Relaxed structures from a DFT study of antisite disorder in TiAl (P4/mmm); long-range order parameter 0.90, where 1 is ordered and 0 random

They can include metastable forms, forms that only their symmetry keeps from distorting, and reference structures, such as a clean host or a free molecule. Many lattices were held, and may come from another functional. Learned potentials proposed many of the starting structures, and made any amorphous part.

A periodic cell (102 Al and 102 Ti atoms), relaxed in PBEsol with the lattice free:
204
Lattice="-0.0006 11.2237 -8.0519 -14.0156 -2.8069 -4.0284 -5.6013 8.4144 12.0727" pbc="T T T"
Ti -12.592 7.029 -10.144
Al -14.015 5.627 -8.074
Al -11.206 5.612 -8.068
Al -14.026 8.415 -8.067
Al -11.218 8.415 -8.058
Al -8.402 8.427 -8.051
Al -5.608 8.42 -8.076
Al -11.219 11.229 -8.042
Ti -12.606 1.402 -6.1
Ti -12.618 4.206 -6.082
Ti -9.801 4.204 -6.06
Ti -9.784 7.008 -6.059
Ti -12.651 9.774 -6.075
Al -4.214 12.589 -6.052
Ti -12.583 7.002 -6.021
Ti -6.938 7.023 -6.033
Al -4.215 7.041 -6.032
Ti -15.386 7.061 -6.007
Al -15.405 9.815 -5.995
Ti -9.834 9.813 -6.044
Ti -7.056 9.823 -6.038
Ti -4.239 9.807 -6.038
Ti -1.37 9.88 -6.049
Al -15.428 12.616 -6.041
Ti -9.788 12.628 -6.024
Ti -6.916 12.626 -6.032
Al -11.232 11.213 -4.05
Al -14.011 -0.003 -4.029
Al -11.223 0.009 -4.026
Al -14.009 2.815 -4.049
Al -11.203 2.802 -4.037
Al -8.411 2.807 -4.027
Al -5.623 2.82 -4.034
Al -14.008 5.602 -4.028
Al -11.186 5.608 -4.04
Al -8.4 5.61 -4.038
Al -5.613 5.619 -3.998
Al -2.811 5.62 -3.992
Ti -0.021 5.621 -4.042
Al -13.993 8.41 -4.004
Al -11.198 8.406 -4.038
Al -8.402 8.413 -4.035
Al -5.613 8.422 -4.008
Al -2.804 8.446 -4.007
Al -13.98 11.197 -3.99
Al -8.389 11.216 -4.04
Al -5.602 11.21 -3.996
Al -2.794 11.227 -3.998
Ti -16.772 11.267 -4.006
Ti -14.068 13.949 -4.037
Al -5.59 14.012 -3.989
Al -2.815 14.006 -4.03
Ti -15.397 1.394 -2.069
Ti -4.215 1.4 -2.088
Ti -1.415 7.032 -2.073
Ti -9.784 12.612 -2.102
Ti -12.641 -1.389 -1.994
Ti -9.826 -1.395 -2.017
Ti -12.607 1.428 -1.996
Ti -9.809 1.403 -2.012
Ti -7.004 1.406 -2.011
Ti -12.587 4.212 -2.044
Ti -9.81 4.215 -2.007
Ti -7.035 4.206 -2.017
Ti -4.227 4.209 -2.015
Ti -1.381 4.218 -2.028
Ti -15.399 7.01 -2.003
Ti -12.566 6.994 -2.016
Ti -9.789 7.02 -2.011
Ti -6.993 7.003 -2.026
Ti -15.404 9.822 -1.96
Ti -12.598 9.773 -2.003
Ti -9.812 9.825 -2.016
Ti -7.02 9.799 -1.988
Ti -4.215 9.789 -2.045
Ti -15.387 12.624 -2.005
Ti -12.574 12.62 -2.014
Ti -6.993 12.62 -2.01
Ti -9.8 15.418 -1.977
Ti -4.183 15.423 -1.992
Ti -15.395 4.18 -1.945
Ti -4.209 7.015 -1.924
Ti -4.136 12.589 -1.895
Ti -18.241 15.462 -1.938
Al -14.027 -0.003 -0.031
Al -8.408 0.004 0.007
Al -5.619 -0.015 -0.026
Al -2.823 -0.014 -0.026
Al -0.023 0.02 0.011
Al -13.991 2.808 -0.007
Al -11.201 2.81 0.008
Al -8.398 2.801 0.01
Al -5.612 2.797 -0.024
Al -2.817 2.807 -0.042
Ti -16.816 5.581 -0.007
Al -13.991 5.603 0.002
Al -11.202 5.612 0.005
Al -8.406 5.613 0.002
Al -5.615 5.587 0.016
Al -2.798 5.6 0.007
Al -16.818 8.406 -0.004
Al -13.994 8.397 -0.004
Al -11.188 8.421 0.006
Al -8.416 8.419 0.007
Al -5.608 8.414 0.013
Al -2.794 8.419 0.027
Al -16.827 11.217 0.001
Al -13.978 11.221 0.007
Al -11.192 11.217 -0.034
Al -8.406 11.223 -0.029
Al -5.609 11.195 0.009
Al -2.791 11.208 0.036
Al -16.81 14.034 -0.002
Al -13.998 14.042 -0.011
Al -11.211 14.022 -0.045
Al -8.379 14.02 -0.04
Al -5.597 14.031 0.005
Al -8.416 16.829 0.001
Al -5.596 16.834 0.008
Ti -4.189 12.616 1.937
Ti -9.815 15.345 1.923
Ti -12.64 1.413 2.009
Ti -1.505 1.438 1.97
Ti -4.201 4.099 1.999
Ti -15.421 4.172 1.997
Ti -9.8 4.226 1.998
Ti -7.016 4.214 2.033
Ti -15.414 7.001 1.967
Ti -12.593 7.021 2.012
Ti -9.803 7.042 2.018
Ti -7.025 7.007 2.007
Ti -4.213 6.982 2.027
Ti -15.406 9.815 1.976
Ti -12.612 9.804 1.992
Ti -7.007 9.803 1.995
Ti -9.81 9.91 2.015
Ti -18.238 12.618 1.997
Ti -15.377 12.627 1.995
Ti -12.529 12.622 1.979
Al -9.807 12.626 1.996
Ti -7.088 12.61 1.998
Ti -15.396 15.443 2.018
Ti -12.607 15.447 2.027
Ti -4.199 15.44 2.014
Ti -9.829 18.226 2.025
Ti -12.575 4.218 2.074
Ti -18.222 9.807 2.063
Ti -4.204 9.8 2.092
Ti -7.015 15.448 2.069
Al -16.849 2.829 4.035
Al -11.22 2.801 4.014
Al -8.399 2.807 4.015
Al -16.831 5.6 3.999
Al -14.016 5.597 4.008
Al -11.188 5.624 4.029
Al -8.414 5.614 4.027
Al -5.603 5.59 4.017
Al -2.813 5.582 4.005
Al -16.805 8.407 4.011
Al -14.013 8.41 4.011
Al -11.206 8.438 4.021
Al -8.412 8.432 4.021
Al -5.627 8.404 4.013
Al -16.806 11.226 4.004
Al -14.001 11.22 4.001
Al -11.21 11.234 4.046
Al -5.625 11.235 4.009
Al -13.981 14.023 4.012
Al -11.201 14.036 4.017
Al -8.424 14.029 4.023
Al -5.622 14.021 4.037
Al -8.421 16.844 4.002
Ti -5.629 16.836 4.046
Al -8.416 11.233 4.052
Ti -15.42 4.223 5.994
Ti -12.634 4.204 5.961
Ti -6.999 4.228 6.019
Ti -18.218 7.015 6.034
Ti -15.424 7.018 6.023
Ti -12.611 7.021 6.036
Ti -9.81 7.024 6.027
Ti -4.243 7.039 5.971
Ti -15.404 9.811 6.034
Ti -12.632 9.808 6.038
Ti -7.013 9.791 6.05
Ti -4.209 9.817 5.973
Ti -9.818 9.857 6.039
Ti -12.61 12.609 6.02
Ti -7.023 7.01 6.06
Ti -7.007 12.584 6.054
Ti -9.824 12.724 6.088
Ti -7.064 15.451 6.05
Al -16.809 5.639 8.049
Al -14.017 5.608 8.036
Al -11.222 5.606 8.038
Al -14.024 8.421 8.043
Al -11.217 8.413 8.038
Al -8.422 8.411 8.048
Al -5.605 8.426 8.048
Al -8.413 11.237 8.041
Al -5.615 11.217 8.045
Ti -12.641 7.017 10.023
Ti -6.992 7.021 10.068
Ti -7.029 9.821 10.071

A periodic cell (102 Al and 102 Ti atoms), relaxed in PBEsol with the lattice free:
204
Lattice="0.0107 8.4167 -12.0651 -14.0533 -2.8285 -4.0252 -5.6005 11.2177 8.0452" pbc="T T T"
Ti -12.635 6.98 -14.079
Ti -9.822 6.983 -14.07
Al -14.039 5.595 -12.068
Al -11.232 5.589 -12.084
Al -8.427 5.604 -12.09
Al -11.24 8.385 -12.066
Al -8.424 8.406 -12.064
Al -5.622 8.423 -12.068
Al -2.794 8.422 -12.061
Al 0.004 8.422 -12.058
Al -14.044 8.39 -12.038
Al -16.84 11.187 -11.999
Ti -7.088 4.21 -10.073
Ti -9.831 6.922 -10.065
Ti -15.527 7.004 -10.07
Ti -12.654 6.993 -10.057
Ti -7.017 7.017 -10.077
Ti -1.377 7.025 -10.054
Ti -4.203 9.812 -10.135
Ti -15.46 12.582 -10.06
Ti -12.565 4.191 -10.02
Al -9.831 4.191 -10.039
Ti -4.206 7.027 -10.046
Ti -12.639 9.79 -10.024
Ti -9.818 9.772 -10.027
Ti -7.008 9.844 -10.001
Ti -1.407 9.905 -10.038
Ti -12.646 12.61 -10.011
Ti -9.814 12.577 -10.02
Ti -15.405 9.809 -9.932
Al -14.041 2.794 -8.066
Al -14.049 5.587 -8.056
Al -5.61 8.417 -8.071
Al -2.791 8.424 -8.079
Al -5.597 11.251 -8.089
Al -14.026 14.013 -8.051
Ti -11.239 2.747 -8.037
Al -8.423 2.801 -8.031
Al -11.239 5.58 -8.023
Al -8.418 5.61 -8.028
Al -5.627 5.622 -8.049
Al -2.808 5.623 -8.046
Al 0.006 5.609 -8.044
Al -16.844 8.382 -8.005
Al -14.036 8.38 -8.026
Al -11.228 8.372 -8.041
Al -8.404 8.401 -8.039
Al -16.843 11.182 -8.022
Ti -14.011 11.198 -8.022
Al -11.208 11.193 -8.037
Ti -8.401 11.229 -8.044
Al -2.797 11.224 -8.047
Al -16.847 13.989 -8.043
Al -11.209 14.022 -8.047
Al -8.401 14.028 -8.028
Al -5.586 14.011 -7.998
Ti -12.658 1.39 -6.076
Ti -9.837 1.406 -6.068
Ti -12.623 4.192 -6.08
Ti -4.23 4.227 -6.053
Ti -1.37 7.012 -6.066
Ti -9.778 9.792 -6.066
Ti -6.924 9.817 -6.05
Ti -12.629 12.611 -6.071
Ti -9.815 12.622 -6.055
Ti -7.02 12.642 -6.062
Ti -15.435 15.42 -6.106
Ti -9.798 15.448 -6.054
Ti -7.016 1.405 -6.007
Ti -15.463 4.159 -5.978
Ti -9.834 4.187 -5.973
Ti -7.029 4.197 -6.05
Ti -1.424 4.195 -6.023
Ti -15.446 6.971 -6.03
Ti -12.642 6.991 -6.003
Ti -9.835 6.977 -6.041
Ti -7.014 6.989 -6.002
Ti -4.195 7.098 -6.035
Ti -15.43 9.804 -6.037
Ti -12.621 9.788 -6.049
Al -4.195 9.825 -6.041
Ti -4.161 12.546 -6.038
Ti -18.275 12.577 -6.048
Ti -15.445 12.623 -6.039
Ti -18.221 15.395 -6.025
Ti -12.625 15.442 -6.019
Ti -6.998 15.439 -5.967
Ti -4.235 15.403 -5.963
Al -14.052 -0.026 -4.054
Al -14.032 14.03 -4.051
Al -11.254 -0.021 -4.02
Al -8.448 -0.005 -4.022
Al -14.045 2.772 -4.043
Al -11.26 2.769 -4.017
Al -8.427 2.787 -4.012
Al -5.614 2.82 -4.019
Al -2.826 2.799 -4.037
Al -14.041 5.569 -3.998
Al -11.237 5.589 -4.007
Al -8.418 5.595 -4.017
Al -5.602 5.601 -4.04
Al -2.795 5.63 -4.049
Al -16.839 8.37 -3.992
Al -14.034 8.384 -4.012
Al -11.204 8.397 -4.012
Al -8.404 8.403 -4.034
Al -5.595 8.425 -4.017
Al -2.778 8.414 -4.008
Al -16.854 11.197 -4.013
Al -14.03 11.216 -4.03
Al -11.21 11.211 -4.035
Al -8.39 11.219 -4.043
Al -5.594 11.221 -3.996
Al -16.847 13.999 -4.042
Al -11.22 14.041 -4.03
Al -8.414 14.032 -4.015
Al -5.602 13.992 -4.008
Al -11.218 16.831 -4.018
Al -8.419 16.84 -4.005
Al -5.602 16.839 -4.003
Ti -1.399 4.186 -2.099
Ti -6.992 6.991 -2.066
Ti -4.211 7.031 -2.083
Ti -7.02 -1.39 -2.015
Al -15.447 1.387 -2.013
Ti -12.723 1.375 -2.005
Ti -9.86 1.374 -1.991
Ti -7.039 1.407 -2.024
Ti -4.229 1.4 -2.001
Ti -1.417 1.408 -2.002
Ti -15.487 4.102 -2.022
Ti -12.639 4.178 -1.997
Ti -9.836 4.171 -2.038
Ti -7.017 4.198 -1.993
Ti -4.181 4.223 -2.008
Ti -15.429 6.986 -1.981
Ti -12.602 6.991 -1.977
Ti -9.785 7.002 -1.955
Ti -18.26 9.74 -1.983
Ti -15.431 9.806 -2.002
Ti -12.605 9.813 -1.994
Ti -9.812 9.824 -2.018
Ti -6.989 9.808 -2.034
Ti -18.26 12.583 -1.99
Ti -12.6 12.614 -2.048
Ti -9.811 12.635 -2.035
Ti -7.02 12.617 -1.983
Ti -4.209 12.583 -1.992
Ti -15.416 12.686 -2.006
Ti -9.835 15.434 -2.001
Ti -7.021 15.423 -2.022
Ti -4.182 9.803 -1.93
Al -14.05 2.779 0.033
Al -11.244 2.782 0
Al -8.423 2.794 0.015
Al -5.607 2.828 0.006
Al -2.802 2.811 -0.03
Al -16.85 5.567 0.017
Al -14.043 5.583 -0.008
Al -11.214 5.581 0.008
Al -8.412 5.589 -0.018
Al -5.589 5.605 -0.036
Al -2.799 5.592 -0.048
Ti -16.831 8.38 -0.023
Al -14.029 8.4 -0.011
Ti -11.218 8.411 0.001
Al -8.406 8.424 -0.028
Al -5.611 8.391 -0.032
Al -2.789 8.389 0.004
Al -16.846 11.191 -0.024
Al -14.03 11.229 -0.017
Al -11.215 11.226 -0.011
Al -8.423 11.207 -0.002
Al -5.621 11.186 0.018
Al -11.235 14.023 -0.013
Al -8.426 14.03 -0.003
Al -5.608 14.011 0.009
Ti -4.102 4.222 2.024
Ti -7.011 4.288 2.011
Ti -18.244 6.967 1.984
Ti -15.433 7.012 1.997
Ti -12.583 7.019 1.969
Ti -9.758 7.008 1.985
Al -6.998 7.03 2.014
Al -4.184 6.964 2.031
Ti -18.25 9.748 1.952
Ti -4.208 9.718 2.015
Ti -15.446 9.795 1.972
Ti -12.628 9.826 1.978
Ti -9.843 9.837 1.982
Ti -7.042 9.761 2.019
Ti -9.826 12.643 2.015
Ti -7.033 12.602 1.987
Al -16.857 8.399 4.007
Al -14.024 8.406 4.011
Al -11.219 8.417 4.006
Al -8.422 8.418 4.039
Al -11.223 11.222 4.026
Al -8.417 11.214 4.018
Al -5.613 11.182 4.008
Al -5.604 13.995 4.003
Al -5.611 8.394 4.066
Ti -9.835 9.825 6.04
Ti -7.035 9.815 6.046

A periodic cell (102 Al and 102 Ti atoms), relaxed in PBEsol with the lattice free:
204
Lattice="11.2322 8.4198 -4.0246 -5.6062 11.2099 8.042 8.4183 -2.8016 12.0677" pbc="T T T"
Ti 9.843 7.01 -2.003
Ti 9.829 9.818 -2.029
Al 2.807 2.803 -0.017
Al 5.636 5.618 -0.003
Al 8.42 5.624 0.02
Al 5.631 8.419 0.014
Al 8.446 8.405 0.011
Al 11.243 8.411 -0.023
Al 8.439 11.226 -0.023
Ti 7.007 15.432 1.934
Ti 1.394 1.362 2.015
Ti 4.23 1.465 1.996
Ti 1.466 4.192 2.002
Al 4.209 4.209 2.032
Ti 6.932 4.192 2.046
Ti 9.762 4.21 1.993
Ti 4.207 6.939 2.012
Ti 1.373 7.015 1.987
Ti 9.934 7.028 2.02
Al 12.642 6.988 2.005
Ti 15.355 7.005 2.004
Ti 12.633 9.715 2.041
Ti 4.215 9.807 2.041
Ti 7.059 9.814 2.01
Ti 9.827 9.836 1.994
Ti 7.024 12.627 1.961
Ti 9.846 12.623 2.02
Ti 7.053 7.024 2.069
Al 2.805 -0.004 3.996
Al 0.013 2.792 4.014
Al 2.8 2.779 4.042
Al 5.625 2.799 4.048
Al 8.42 2.811 4.03
Al 0.013 5.598 4.011
Al 2.798 5.61 4.039
Ti 5.614 5.624 4.041
Al 8.424 5.609 4.02
Al 11.215 5.6 4.042
Al 14.034 5.59 4.027
Al 0.004 8.406 4.022
Al 2.803 8.386 4.014
Al 5.623 8.41 4.012
Al 8.455 8.434 4.016
Al 11.234 8.403 4.036
Al 14.052 8.389 4.03
Ti 2.822 11.198 4.028
Al 5.635 11.2 4.024
Al 8.425 11.217 4.008
Al 11.237 11.209 4.004
Al 2.811 14.024 4.032
Al 5.627 14.044 4.005
Al 8.414 14.039 3.994
Al 5.612 16.816 4.005
Ti 12.652 9.775 5.934
Ti 4.223 1.404 6.016
Ti 1.41 4.178 6.013
Ti 6.999 4.214 6.046
Ti 12.624 4.237 6.01
Ti -1.402 7.015 6.028
Ti 4.216 6.986 6.003
Ti 7.025 7.034 5.975
Ti 9.854 7.028 6.006
Ti 15.428 7 6
Ti -1.412 9.818 6.029
Ti 1.395 9.803 5.997
Ti 4.2 9.808 5.994
Ti 7.039 9.837 6.043
Ti 1.429 12.606 6.005
Ti 4.257 12.624 6.005
Ti 7.051 12.644 5.991
Ti 9.805 12.623 5.953
Ti 1.4 15.436 6.033
Ti 4.195 15.44 6.035
Ti 7.006 15.436 6.045
Ti 9.826 15.421 5.999
Ti 7.025 18.211 5.953
Ti 7.053 1.393 6.096
Ti 4.202 4.215 6.073
Ti 9.808 4.206 6.119
Ti 1.39 6.994 6.064
Ti 12.639 7.017 6.125
Ti 9.856 9.826 6.066
Ti -1.4 12.631 6.07
Ti 12.606 12.59 6.08
Al 5.6 -0.012 8.038
Al 2.814 2.788 8.036
Al 0.005 5.593 8.037
Al 5.626 5.626 8.045
Al 8.423 5.641 8.049
Al 16.843 5.614 8.042
Al -2.804 8.401 8.029
Al -0.006 8.419 8.043
Al 2.809 8.412 8.04
Al 5.625 8.434 8.046
Al 11.229 8.422 8.034
Al 14.044 8.416 8.04
Al -2.794 11.218 8.048
Al 2.821 11.214 8.028
Al 5.63 11.23 8.023
Al 8.438 11.233 8.006
Al 11.237 11.202 7.994
Al 14.039 11.213 8.033
Al 0.016 14.014 8.029
Al 2.816 14.017 8.05
Al 5.618 14.039 8.033
Al 8.431 14.033 8.009
Al 11.223 14.025 8.017
Al 5.621 16.816 8.027
Al 8.428 16.802 8.027
Al 8.419 0.007 8.052
Al 5.61 2.79 8.055
Ti 8.419 2.824 8.065
Al 11.227 2.826 8.061
Al 14.032 2.845 8.057
Al 2.792 5.591 8.066
Al 11.237 5.622 8.068
Al 14.046 5.606 8.06
Al 8.434 8.433 8.06
Al 16.838 8.412 8.052
Al 0.006 11.212 8.05
Ti 7.015 1.397 10.025
Ti 12.647 1.413 9.989
Ti 7.015 4.217 10.021
Ti 9.821 4.226 10.017
Ti 15.465 4.212 10.048
Ti 12.633 7.067 10.044
Ti 4.203 9.817 10.039
Ti 7.029 9.91 10.047
Ti 9.903 9.852 10.04
Ti 1.457 12.587 10.044
Ti 12.583 12.569 10.048
Al 7.041 12.665 10.05
Ti 6.999 -1.418 10.057
Ti 4.202 1.384 10.08
Ti 9.838 1.398 10.052
Ti 4.199 4.214 10.084
Ti 12.658 4.218 10.1
Ti 1.407 7.005 10.066
Ti 4.215 7.013 10.095
Ti 7.022 7.049 10.069
Ti 9.816 7.028 10.072
Ti 15.461 6.978 10.076
Ti -1.414 9.813 10.068
Ti 1.391 9.817 10.065
Al 12.634 9.817 10.068
Ti 15.381 9.786 10.083
Ti 4.303 12.613 10.057
Al 9.832 12.595 10.056
Ti 9.848 15.338 10.06
Ti 6.98 15.448 10.063
Al 8.424 2.802 12.049
Al 11.231 2.8 12.046
Al 5.625 8.45 12.046
Al 8.434 8.453 12.049
Al 14.032 14.034 12.023
Al 11.229 16.81 12.039
Al 8.414 -2.8 12.064
Al 8.428 -0.006 12.069
Al 5.608 2.802 12.077
Ti 2.789 5.587 12.077
Al 5.612 5.618 12.06
Al 8.416 5.625 12.058
Al 11.232 5.615 12.071
Al -0.02 8.395 12.069
Al 2.806 8.416 12.052
Al 11.23 8.418 12.102
Al 14.041 8.412 12.087
Al 0.003 11.225 12.065
Al 2.82 11.206 12.064
Al 5.626 11.228 12.08
Al 8.44 11.229 12.106
Al 11.223 11.211 12.124
Ti 14.036 11.238 12.067
Al 5.616 14.042 12.078
Al 8.426 14.027 12.092
Al 11.238 14.03 12.069
Ti 1.431 7.027 14.016
Ti 4.225 7.041 14.01
Ti 12.605 12.629 14.014
Ti 7.035 1.404 14.061
Ti 4.204 4.229 14.075
Ti 7.038 4.218 14.072
Ti 7.017 7.035 14.058
Ti 9.809 7.015 14.113
Ti 1.379 9.816 14.064
Ti 4.206 9.809 14.097
Ti 7.008 9.836 14.056
Ti 9.835 9.822 14.115
Ti 4.249 12.618 14.083
Ti 7.043 12.633 14.143
Ti 9.798 12.643 14.139
Ti 9.854 15.412 14.076
Ti 12.653 15.444 14.082
Ti 12.645 9.797 14.166
Al 5.61 2.801 16.06
Al 5.617 5.625 16.074
Al 2.799 8.407 16.08
Al 5.627 8.419 16.086
Al 8.415 8.424 16.093
Al 5.614 11.212 16.095
Al 8.427 11.205 16.101
Al 11.243 14.022 16.088
Ti 4.217 7.015 18.119
Ti 4.204 9.785 18.076
